Relaxed surfaces of TiNbB3 (Cmcm)

Miller indices refer to the conventional cell with roughly a = 3.3 Å, b = 19.2 Å, c = 3.1 Å. A slab's termination, or an adsorbate's site, needn't be the most stable one. Unless it was free, the lattice is the bulk crystal's, which may come from another functional.

A (010) slab (12 B, 4 Nb and 4 Ti atoms), relaxed in r2SCAN:
20
Lattice="3.0851 0 0 0 3.2644 0 0 0 32.2053" pbc="T T F"
Nb 2.314 0 7.42
B 0.771 1.632 8.199
B 2.314 1.632 9.094
Ti 0.771 0 9.976
B 2.314 1.632 10.858
B 0.771 1.632 11.718
Ti 2.314 0 12.595
B 0.771 1.632 13.462
B 2.314 1.632 14.394
Nb 0.771 0 15.186
Nb 2.314 1.632 17.02
B 0.771 0 17.811
B 2.314 0 18.743
Ti 0.771 1.632 19.61
B 2.314 0 20.488
B 0.771 0 21.347
Ti 2.314 1.632 22.23
B 0.771 0 23.111
B 2.314 0 24.007
Nb 0.771 1.632 24.785

A (131) slab (30 B, 10 Nb and 10 Ti atoms), relaxed in r2SCAN:
50
Lattice="4.4916 0 0 0.9327 10.1983 0 0 0 24.3695" pbc="T T F"
B 3.078 1.716 7.476
Nb 0.808 2.36 7.607
B 2.97 8.921 7.695
B 1.903 6.059 7.873
B 1.977 0.393 8.024
Ti 5.136 9.78 7.954
Ti 4.053 6.947 8.127
B 1.841 7.735 8.222
Nb 3.031 4.099 8.259
B 0.78 4.859 8.381
B 0.917 0.922 9.493
B 0.78 8.202 9.673
Nb 3.162 1.653 9.774
B 4.212 5.363 9.856
Ti 3.026 9.037 10.021
Ti 1.961 6.189 10.195
Nb 0.908 3.379 10.328
B 5.277 9.855 10.251
B 4.213 7.016 10.444
B 3.15 4.117 10.602
B 3.292 0.169 11.647
B 3.159 7.466 11.814
Nb 1.037 0.907 11.89
B 2.094 4.625 11.986
Ti 0.914 8.291 12.093
Ti 4.338 5.451 12.276
B 3.158 9.116 12.383
Nb 3.283 2.637 12.48
B 2.093 6.275 12.556
B 1.028 3.374 12.723
B 2.102 9.625 13.768
B 1.04 6.726 13.925
Nb 3.412 0.165 14.041
B 4.467 3.886 14.118
Ti 3.291 7.552 14.174
Ti 2.227 4.705 14.349
B 1.04 8.378 14.513
Nb 1.158 1.89 14.595
B 4.472 5.54 14.697
B 3.403 2.621 14.877
B 4.472 8.882 15.988
B 3.412 6.006 16.147
Nb 2.221 9.642 16.111
Ti 1.2 6.795 16.242
B 2.343 3.15 16.346
Ti 4.608 3.961 16.415
B 3.349 7.683 16.497
B 2.283 4.82 16.674
Nb 3.511 1.183 16.762
B 1.242 1.827 16.893

A (151) slab (36 B, 12 Nb and 12 Ti atoms), relaxed in r2SCAN:
60
Lattice="4.4916 0 0 -1.4399 11.1407 0 0 0 25.6892" pbc="T T F"
Nb 0.634 4.213 7.528
B -0.492 6.129 7.511
B 2.897 4.901 7.899
B 0.6 8.932 7.876
Ti 1.674 6.932 7.96
B 3.095 0.704 8.231
B -0.529 7.692 8.202
Ti 2.752 9.718 8.287
Nb 0.804 1.389 8.489
B 0.532 10.496 8.507
Nb 3.06 2.99 9.296
B 1.844 5.055 9.333
B 2.9 7.862 9.702
B 0.787 3.672 9.755
Ti -0.405 5.806 9.816
B -0.526 10.747 10.055
B 1.834 6.555 10.236
Ti 0.653 8.611 10.194
Nb 3.158 0.262 10.474
B 2.898 9.367 10.572
B -0.279 3.902 11.228
Nb 0.914 1.853 11.305
B 3.152 2.53 11.703
Ti 1.965 4.652 11.675
B 0.785 6.724 11.654
B 1.851 9.601 12.039
B -0.28 5.405 12.141
Ti 3.027 7.479 12.088
Nb -0.406 10.272 12.408
B 0.78 8.228 12.531
B 2.1 2.772 13.158
Nb 3.285 0.728 13.281
B 3.16 5.594 13.548
B 1.029 1.399 13.65
Ti -0.147 3.521 13.601
B 2.095 4.276 14.035
Ti 0.915 6.348 14.014
B -0.272 8.47 13.987
Nb 1.965 9.147 14.384
B 3.158 7.098 14.461
B -0.018 1.633 15.117
Nb -0.279 10.738 15.215
Ti 2.227 2.388 15.495
B 1.046 4.445 15.454
B 3.406 0.253 15.634
Ti 3.285 5.194 15.873
B 2.093 7.328 15.934
B -0.02 3.138 15.987
B 1.036 5.945 16.356
Nb -0.18 8.01 16.393
B 2.347 0.503 17.183
Nb 2.076 9.61 17.201
Ti 0.127 1.282 17.403
B 3.409 3.308 17.487
B -0.216 10.296 17.459
Ti 1.206 4.067 17.729
B 2.28 2.068 17.813
B -0.017 6.099 17.79
B 3.371 4.87 18.178
Nb 2.245 6.787 18.161

A (170) slab (30 B, 10 Nb and 10 Ti atoms), relaxed in r2SCAN:
50
Lattice="3.0851 0 0 0 14.9411 0 0 0 24.0735" pbc="T T F"
B 2.314 7.431 7.491
Nb 2.314 5.051 7.621
B 0.771 11.618 7.609
B 2.314 0.775 7.679
Ti 0.771 9.177 7.841
Nb 0.771 2.486 7.975
B 0.771 6.782 7.971
B 2.314 10.988 8.031
Ti 2.314 13.283 7.969
B 0.771 0.156 8.146
B 2.314 9.854 9.472
B 2.314 3.279 9.609
B 0.771 14.009 9.596
Nb 2.314 7.492 9.771
Ti 0.771 11.657 9.946
Ti 2.314 0.869 10.02
Nb 0.771 5.038 10.053
B 0.771 9.246 10.181
B 0.771 2.67 10.326
B 2.314 13.454 10.278
B 2.314 12.346 11.641
B 0.771 1.568 11.7
B 2.314 5.773 11.736
Nb 2.314 9.983 11.854
Ti 0.771 14.143 12.014
Ti 2.314 3.368 12.059
Nb 0.771 7.528 12.22
B 0.771 11.738 12.337
B 2.314 1.002 12.373
B 0.771 5.166 12.432
B 2.314 14.842 13.748
B 0.771 4.058 13.795
B 2.314 8.265 13.893
Nb 2.314 12.473 14.02
Ti 0.771 1.701 14.054
Ti 2.314 5.854 14.128
Nb 0.771 10.019 14.303
B 2.314 3.502 14.477
B 0.771 14.232 14.464
B 0.771 7.657 14.601
B 2.314 2.415 15.927
B 0.771 6.523 16.042
Nb 2.314 0.084 16.099
Ti 0.771 4.228 16.105
B 2.314 10.73 16.102
Ti 2.314 8.335 16.232
B 0.771 1.796 16.395
B 2.314 5.893 16.465
Nb 0.771 12.46 16.452
B 0.771 10.081 16.583
